Relaxed structures: amorphous Si74Mg26 oxynitride with 45% N

A learned potential made each cell by melting and quenching, and DFT then relaxed it at 0 K.

A cell of the glass, with its volume free (Mg11N26O32Si30), relaxed in r2SCAN+rVV10:
99
Lattice="10.3394 0 0 0 10.3394 0 0 0 10.3394" pbc="T T T"
Si 3.594 5.296 0.333
Si 7.058 3.258 0.471
O 9.943 8.631 0.499
Si 2.654 8.107 0.596
O 10.122 1.564 0.739
N 4.201 1.727 0.942
Mg 8.571 0.282 0.978
Mg 9.573 4.427 0.987
Si 2.72 0.718 1.269
O 6.661 4.647 1.255
O 1.615 6.959 1.304
O 5.928 10.001 1.275
N 6.021 7.124 1.449
N 8.829 6.228 1.555
N 3.063 9.416 1.608
N 7.073 2.004 1.706
Si 9.344 7.805 1.809
Si 5.556 1.159 1.857
N 3.381 5.032 1.971
Si 7.211 6.06 1.981
O 8.001 8.81 1.978
Si 6.325 8.64 2.093
Si 0.158 1.641 2.335
N 1.876 1.678 2.414
Si 2.037 5.933 2.52
N 9.545 3.113 2.784
Mg 3.604 3.01 2.941
N 9.289 0.63 3.057
O 0.936 4.908 3.093
O 10.276 7.952 3.147
O 4.819 1.271 3.287
Si 7.984 2.305 3.257
Mg 4.789 6.217 3.338
O 7.214 3.745 3.626
N 5.567 8.626 3.597
Mg 3.949 9.83 3.652
N 6.953 6.364 3.815
O 2.301 6.912 3.812
Si 10.208 4.08 4.006
O 4.392 4.404 4.334
Si 0.979 7.794 4.382
Si 8.728 0.119 4.595
N 7.603 1.451 4.748
Si 7.51 4.97 4.652
O 9.149 5.048 4.739
Si 6.683 7.99 4.678
O 1.597 9.284 4.665
O 8.036 8.96 4.763
O 0.491 3.173 5.218
Si 5.148 4.156 5.746
O 0.207 7.133 5.653
N 3.951 10.094 5.691
O 9.834 0.273 5.797
O 5.224 2.49 6.032
N 6.67 4.745 6.051
Si 2.492 9.33 6.06
Si 6.682 1.63 6.204
N 5.885 7.883 6.248
O 2.589 7.812 6.487
Mg 3.451 1.598 6.616
Si 5.155 9.456 6.727
O 8.241 6.822 6.812
N 6.417 0.176 6.933
Si 0.518 3.299 6.863
O 4.244 4.721 6.991
Si 9.81 6.493 6.952
N 1.865 0.138 7.259
Si 0.129 0.35 7.296
N 2.124 3.085 7.337
O 7.55 2.498 7.384
N 10.168 4.803 7.357
Si 6.796 7.138 7.511
N 10.1 2.013 7.888
Si 3.053 4.294 7.959
Mg 7.086 4.333 8.021
Mg 3.103 7.397 8.227
O 4.177 9.221 8.208
Mg 7.773 9.813 8.237
O 2.183 5.645 8.264
N 9.784 9.543 8.257
O 6.196 5.952 8.462
O 3.981 1.352 8.558
N 10.27 6.927 8.621
Si 8.531 2.185 8.714
O 6.91 8.239 8.719
Si 2.809 10.201 8.745
Si 0.618 5.399 8.789
Si 0.21 8.498 9.282
N 1.954 8.72 9.449
O 8.006 0.884 9.495
N 3.596 3.961 9.596
Mg 0.914 2.378 9.695
Si 4.378 2.403 9.748
O 5.923 2.903 9.665
N 8.363 3.556 9.752
Mg 5.741 7.234 9.874
O 2.138 0.844 10.011
O 0.734 4.408 10.06
N 3.74 6.881 10.164

A cell of the glass, with its volume free (Mg10N26O31Si30), relaxed in r2SCAN+rVV10:
97
Lattice="10.3989 0 0 0 10.3989 0 0 0 10.3989" pbc="T T T"
Mg 0.809 0.996 0.041
O 3.549 3.493 0.168
Mg 8.567 10.014 0.231
N 0.871 3.284 0.42
Si 9.572 4.014 0.401
N 2.136 7.072 0.394
O 10.017 8.301 0.415
O 9.8 5.609 0.511
O 1.836 9.874 0.56
N 4.907 1.015 0.665
N 5.986 5.946 0.909
Si 1.247 8.458 0.89
O 9.697 0.953 1.318
Si 4.25 2.424 1.271
Si 6.555 4.324 1.281
N 8.233 3.703 1.587
Si 1.569 3.409 2.02
O 5.423 3.363 1.993
Si 2.362 6.522 1.996
Mg 9.746 6.947 1.975
Mg 5.456 10.047 2.027
N 2.827 2.217 2.278
O 1.838 4.997 2.319
N 7.725 10.033 2.348
Si 5.458 6.659 2.426
O 3.842 6.477 2.587
N 1.303 7.839 2.601
Si 9.168 0.424 2.741
N 5.816 8.244 2.741
O 0.21 3.106 2.825
Si 9.01 3.278 3.065
Si 7.347 8.654 3.35
N 8.424 7.309 3.367
O 10.308 9.882 3.437
O 4.872 0.927 3.502
N 6.197 5.569 3.574
Si 3.284 1.263 3.692
N 8.736 1.75 3.929
Si 1.269 9.064 3.851
N 8.841 4.589 4.112
Si 7.802 5.968 4.129
Mg 6.722 0.932 4.229
N 2.558 10.178 4.206
O 2.874 2.344 4.85
N 7.35 9.408 4.924
Si 5.718 5.357 5.22
O 0.475 5.942 5.162
O 0.246 3.073 5.344
Si 10.003 4.592 5.334
Si 9.63 1.76 5.494
N 5.129 3.796 5.466
N 1.415 8.422 5.466
N 7.256 5.912 5.803
Si 3.5 3.384 5.883
Si 8.668 9.332 5.947
Si 2.733 9.506 5.86
N 9.903 0.149 6.039
O 4.622 6.299 5.957
O 6.253 1.331 6.078
O 2.526 4.632 6.203
Si 0.482 7.229 6.219
N 9.236 7.776 6.456
N 4.159 8.867 6.465
Mg 6.046 9.867 6.64
Si 5.659 2.686 6.654
O 9.423 4.767 6.866
O 2.407 0.261 7.031
Si 4.864 7.488 7.015
N 9.036 2.167 7.096
Si 7.835 6.906 7.057
N 4.04 2.505 7.272
O 6.463 7.898 7.252
O 7.979 9.934 7.435
Si 1.788 5.039 7.594
Si 9.252 0.57 7.661
O 6.649 3.448 7.678
N 1.154 6.633 7.715
Si 9.71 3.505 7.882
Si 3.363 1.14 8.008
N 0.948 3.703 8.211
O 4.73 0.294 8.476
O 4.627 6.922 8.593
O 8.078 6.641 8.658
O 2.868 4.891 8.866
Mg 2.722 7.196 8.962
O 9.849 0.338 9.114
Si 7.254 2.987 9.104
O 2.383 1.729 9.202
N 8.843 3.528 9.336
O 7.048 1.39 9.356
Mg 9.949 6.814 9.36
Si 2.097 3.395 9.553
Mg 6.456 7.418 9.69
Si 5.749 0.42 9.784
Mg 4.642 5.061 9.801
O 6.278 3.823 10.084
O 6.528 9.396 10.06

A cell of the glass, with its volume free (Mg11N26O32Si30), relaxed in r2SCAN+rVV10:
99
Lattice="10.6042 0 0 0 10.6042 0 0 0 10.6042" pbc="T T T"
O 8.27 3.231 0.076
Si 2.982 10.212 0.188
O 4.21 0.734 0.398
N 5.925 5.727 0.443
Mg 8.758 10.282 0.62
O 5.521 9.15 0.719
N 7.007 0.983 0.776
Mg 7.951 5.213 0.82
N 0.873 4.961 0.954
Si 5.622 0.069 1.098
Si 2.471 5.523 1.164
N 2.631 7.231 1.428
Mg 3.561 2.478 1.663
O 10.314 10.549 1.732
O 1.726 1.822 1.75
N 2.466 9.852 1.769
N 3.593 4.54 1.89
Si 5.221 5.128 1.928
Mg 7.606 2.499 2.048
Mg 0.463 3.295 1.991
Si 1.313 0.356 2.235
O 9.462 2.195 2.524
N 6.183 3.803 2.457
O 8.154 6.159 2.629
O 5.318 0.19 2.718
Si 2.636 8.409 2.668
Si 9.757 0.741 3.127
N 5.279 6.375 3.134
Si 6.847 6.894 3.51
N 6.863 8.59 3.526
O 1.266 8.337 3.556
O 4.028 2.574 3.662
O 8.422 0.147 3.751
N 0.68 0.435 3.835
O 1.185 3.587 3.784
N 3.956 8.61 3.819
Si 5.378 9.545 3.767
Si 5.483 3.222 3.887
Mg 2.969 4.293 4.029
Si 8.889 5.618 4.136
O 10.333 6.358 4.179
N 9.135 4.022 4.473
N 2.608 6.266 4.488
Si 4.168 6.968 4.463
O 6.599 2.244 4.59
Si 1.129 7.092 4.614
Si 7.696 9.577 4.645
Si 0.075 3.595 4.916
O 5.157 4.42 4.989
N 7.483 6.169 4.957
N 6.151 10.213 5.253
Si 0.956 0.82 5.43
O 8.867 8.94 5.533
O 10.498 2.064 5.641
O 2.492 1.224 5.736
Si 6.118 5.537 5.85
Si 6.337 1.203 5.889
N 5.091 6.902 5.899
Mg 8.078 3.283 5.987
O 0.685 7.796 6.057
O 0.665 4.355 6.227
Si 10.167 8.846 6.545
O 0.239 10.387 6.511
O 7.796 1.374 6.555
N 5.093 2.057 6.792
Si 3.402 1.904 6.918
N 6.748 4.499 7.09
O 2.764 3.356 7.349
Mg 5.563 8.196 7.341
Mg 9.506 1.326 7.564
O 9.346 3.436 7.668
Si 0.36 3.712 7.693
Si 5.678 3.386 7.848
N 9.516 8.621 8.08
O 6.771 9.415 8.145
O 3.09 0.939 8.196
O 0.684 2.099 8.27
N 4.568 4.345 8.743
Mg 8.124 4.451 8.748
N 1.099 4.733 8.779
Si 8.199 9.571 8.823
O 6.653 2.607 8.928
Si 2.818 4.274 8.891
O 5.436 7.057 8.89
Si 1.982 1.626 9.172
N 8.639 0.609 9.281
Si 9.631 7.613 9.528
Si 4.879 5.763 9.677
N 9.207 5.891 9.777
O 2.622 2.922 9.933
N 0.699 7.306 9.918
O 3.102 8.87 9.867
Si 7.623 1.82 9.998
N 3.11 5.883 10.001
Si 0.303 5.567 10.072
O 1.678 0.401 10.165
Si 2.337 7.5 10.336
N 8.391 8.561 10.286
Mg 6.453 7.82 10.413

A cell of the glass, with its volume free (Mg11N26O32Si30), relaxed in r2SCAN+rVV10:
99
Lattice="10.4029 0 0 0 10.4029 0 0 0 10.4029" pbc="T T T"
Mg 9.293 2.344 0.106
O 8.855 4.985 0.257
N 6.031 9.372 0.321
O 10.301 0.67 0.415
O 10.199 7.433 0.555
N 4.135 5.482 0.672
Mg 1.732 2.92 0.766
Mg 4.223 7.73 0.998
O 5.277 3.003 1.179
Si 6.787 2.418 1.306
O 10.301 3.312 1.438
Mg 2.093 5.626 1.496
N 7.822 8.342 1.587
O 2.455 7.534 1.847
Si 4.434 4.243 1.876
Si 9.142 4.421 1.908
Si 9.349 7.646 1.951
N 6.901 0.921 2.117
O 2.128 1.296 2.147
O 7.784 3.469 2.078
Si 6.602 9.543 2.112
Mg 0.498 0.164 2.232
N 2.842 3.814 2.354
N 9.19 6.068 2.599
O 5.044 8.942 2.657
N 0.038 8.565 2.994
Si 2.64 2.374 3.237
O 5.389 4.543 3.178
Si 1.592 7.828 3.187
O 9.528 0.937 3.349
Si 7.919 0.842 3.467
O 9.845 4.108 3.69
O 1.204 6.27 3.74
N 7.395 9.665 3.829
O 4.538 6.78 3.857
Si 10.067 5.662 4.012
Si 4.325 8.379 4.068
O 3.965 2.167 4.229
N 2.63 8.738 4.232
O 1.513 2.22 4.48
Mg 9.878 2.46 4.48
Si 5.227 5.461 4.495
O 7.735 2.095 4.576
Mg 9.607 8.623 4.929
O 6.702 5.826 5.087
Si 6.866 9.299 5.382
N 5.186 8.9 5.475
N 4.164 4.649 5.645
N 9.462 6.085 5.563
Si 4.109 2.939 5.676
O 1.271 10.316 5.872
Si 1.562 1.503 5.983
Si 2.174 8.705 5.969
Si 7.145 1.898 6.092
Si 7.85 6.466 6.068
N 7.917 8.176 6.108
O 0.687 7.927 6.245
O 5.533 2.35 6.251
N 3.23 7.262 6.299
N 7.03 0.266 6.393
O 0.087 2.19 6.396
N 1.46 5.122 6.565
Si 3.055 5.648 6.609
Mg 4.938 0.328 6.83
N 2.983 2.143 6.798
Si 0.311 6.315 6.783
Si 4.554 8.134 6.999
N 3.217 9.406 7.244
N 7.917 2.756 7.267
O 5.389 6.783 7.469
O 7.665 5.758 7.553
Si 9.481 2.439 7.708
Mg 8.104 9.639 7.706
O 5.569 9.097 8.109
O 9.563 0.838 8.338
O 3.337 5.467 8.297
Mg 1.694 4.2 8.383
Si 6.379 6.023 8.484
N 10.204 6.381 8.464
Si 3.28 1.839 8.626
Mg 6.373 2.675 8.686
Si 2.419 9.537 8.737
N 4.806 1.081 8.823
N 10.193 3.43 8.85
O 5.657 4.565 8.917
N 1.963 0.8 8.975
N 0.819 9.023 9.02
Si 0.362 0.257 9.34
N 8.546 8.63 9.276
Si 10.021 7.843 9.385
N 3.158 3.238 9.526
Si 5.059 9.912 9.465
Si 4.067 4.694 9.56
Si 10.085 5.004 9.605
O 6.578 6.848 9.86
O 3.586 9.121 9.856
O 7.398 2.225 10.22
O 1.184 5.016 10.287
Si 7.322 8.26 10.344

A cell of the glass, with its volume free (Mg10N26O31Si30), relaxed in r2SCAN+rVV10:
97
Lattice="10.4693 0 0 0 10.4693 0 0 0 10.4693" pbc="T T T"
Si 6.149 0.416 0.146
Mg 0.965 9.304 0.069
Si 7.953 2.736 0.232
O 8.839 1.382 0.407
O 0.639 7.462 0.483
Si 9.885 6.434 0.582
N 6.37 6.655 0.613
N 10.357 4.774 0.675
N 3.668 5.942 1.06
N 2.908 9.063 1.114
O 0.703 1.769 1.429
Si 2.271 2.127 1.466
O 10.293 9.834 1.546
Si 9.827 0.902 1.631
Mg 2.235 7.102 1.57
O 6.168 0.125 1.726
N 7.943 3.672 1.659
O 2.326 3.695 1.778
N 4.954 3.67 1.939
N 8.835 6.312 1.917
Si 9.369 4.626 2.136
Si 7.135 6.64 2.112
Si 3.608 4.681 2.161
N 3.145 1.116 2.49
Si 3.242 9.882 2.621
Si 6.486 3.837 2.654
O 6.927 8.164 2.698
O 8.963 1.318 2.909
O 1.106 6.647 3.106
Si 6.223 9.581 3.064
O 6.679 5.428 3.17
Mg 0.477 8.57 3.163
Mg 4.481 2.252 3.578
N 10.274 4.284 3.647
N 4.636 9.402 3.571
N 6.45 2.538 3.734
N 3.042 4.952 3.759
N 2.224 9.318 3.93
Si 7.727 1.509 3.972
Si 1.284 5.296 3.992
O 9.397 8.37 4.053
N 7.268 10.324 4.225
O 0.662 1.733 4.473
Mg 2.202 0.791 4.698
Si 10.178 2.913 4.82
Si 8.276 9.08 4.84
Si 3.602 8.731 4.889
O 8.581 2.42 5.08
Si 3.423 5.587 5.327
O 3.552 2.086 5.359
N 3.911 7.165 5.442
O 7.27 7.879 5.397
N 1.661 5.342 5.729
O 9.053 9.76 6.146
Mg 8.293 4.122 6.319
N 4.466 4.536 6.309
N 10.225 3.455 6.46
N 3.747 9.544 6.456
Si 3.788 2.98 6.672
O 1.116 9.996 6.758
Si 7.351 7.32 6.88
Si 1.092 4.369 7.019
O 8.539 6.125 7.061
O 6.032 6.429 7.249
Si 10.199 9.323 7.17
Mg 4.526 7.824 7.289
O 0.005 7.778 7.534
Si 2.587 10.013 7.508
N 2.436 3.45 7.647
O 6.774 3.797 7.565
O 4.861 2.241 7.748
Si 5.463 4.926 7.664
N 7.597 1.152 7.764
Mg 9.598 1.887 7.853
N 7.384 8.537 7.985
O 2.589 1.002 8.131
Si 6.427 2.243 8.203
Si 9.775 6.456 8.152
N 0.314 5.154 8.423
Si 7.894 10.09 8.39
O 9.624 10.082 8.542
Si 2.077 2.324 8.886
O 2.452 9.184 8.994
N 0.481 2.48 9.25
N 4.943 4.977 9.234
O 8.652 3.568 9.456
O 4.456 7.701 9.49
Si 10.303 3.966 9.644
O 9.052 6.81 9.612
Mg 7.311 7.876 9.889
O 4.776 10.305 9.94
O 7.343 9.941 9.991
N 6.392 2.103 10.057
Si 3.719 9.063 10.116
O 2.945 2.221 10.332
Mg 4.663 3.325 10.408
Si 4.885 6.225 10.412

A cell of the glass, with its volume free (Mg11N26O32Si30), relaxed in r2SCAN+rVV10:
99
Lattice="10.6149 0 0 0 10.6149 0 0 0 10.6149" pbc="T T T"
Si 5.077 1.802 0.018
N 8.333 1.467 0.089
Si 8.429 3.138 0.072
Si 1.418 9.241 0.136
O 0.169 5.435 0.308
N 5.258 5.739 0.338
O 3.719 0.962 0.484
N 7.784 7.268 0.514
O 5.726 9.019 0.475
Mg 9.657 10.584 0.45
Mg 1.847 2.06 0.699
Si 6.943 5.675 0.857
N 10.566 8.632 0.876
N 2.597 9.156 1.298
O 5.712 2.432 1.425
O 2.662 5.571 1.369
O 8.921 3.684 1.538
Si 1.127 5.171 1.663
Si 4.249 5.926 1.707
Si 3.243 10.6 1.749
Si 5.281 8.77 2.028
O 3.285 2.85 2.178
N 0.89 3.539 2.275
Si 7.754 7.454 2.303
N 4.487 7.394 2.435
O 2.098 0.929 2.469
N 7.289 5.864 2.521
Si 10.598 7.981 2.45
O 0.434 6.348 2.593
O 4.603 10.167 2.604
Si 4.818 3.015 2.659
Si 9.866 3.082 2.663
O 9.893 1.419 2.792
O 6.754 8.696 2.865
N 4.702 4.74 3.011
O 9.083 7.978 3.027
Si 2.057 2.54 3.326
Mg 2.814 8.139 3.291
O 0.831 8.529 3.71
O 5.146 2.192 4.001
Mg 6.322 5.368 4.184
O 2.64 6.277 4.219
N 9.603 3.272 4.336
Si 3.531 4.97 4.32
Si 10.206 1.587 4.478
O 1.224 1.719 4.525
O 2.669 3.623 4.465
Mg 0.881 6.755 4.822
Mg 6.673 9.456 4.894
O 2.895 9.155 4.974
N 7.201 0.846 5.189
Si 5.637 1.45 5.413
Mg 1.016 9.79 5.375
Si 9.15 4.427 5.511
O 7.534 4.706 5.491
N 9.892 0.381 5.565
O 4.584 5.112 5.606
O 5.399 8.107 5.633
N 10.006 5.826 5.813
Si 4.166 9.178 5.949
N 4.787 0.102 6.068
Si 8.377 0.424 6.295
N 5.44 2.646 6.652
N 1.018 7.706 6.726
O 8.048 9.386 6.667
O 9.161 3.474 6.898
Si 4.648 4.103 6.942
Mg 7.15 3.667 7.142
Si 10.445 6.615 7.225
Mg 5.297 7.021 7.384
O 3.623 8.431 7.427
O 3.124 4.003 7.532
O 1.653 10.131 7.51
Si 1.994 8.519 7.799
Mg 4.756 1.023 7.861
N 8.317 1.247 7.895
O 0.43 1.792 7.857
N 5.619 5.013 8.033
Si 9.575 2.411 8.077
Si 8.042 8.596 8.094
O 9.315 7.5 8.191
O 0.328 5.62 8.449
O 2.901 1.542 8.507
Si 1.428 0.744 8.582
N 6.606 7.871 8.578
Si 3.003 3.184 8.936
Si 7.577 0.68 9.425
N 9.606 3.438 9.449
O 1.689 8.282 9.391
N 5.919 0.904 9.502
Si 0.36 4.445 9.577
N 8.14 9.611 9.567
Si 5.567 4.567 9.695
N 4.493 3.214 9.791
N 1.709 3.534 9.877
N 0.993 0.244 10.15
Si 6.89 8.428 10.139
Mg 9.795 7.175 10.218
N 7.177 4.312 10.397
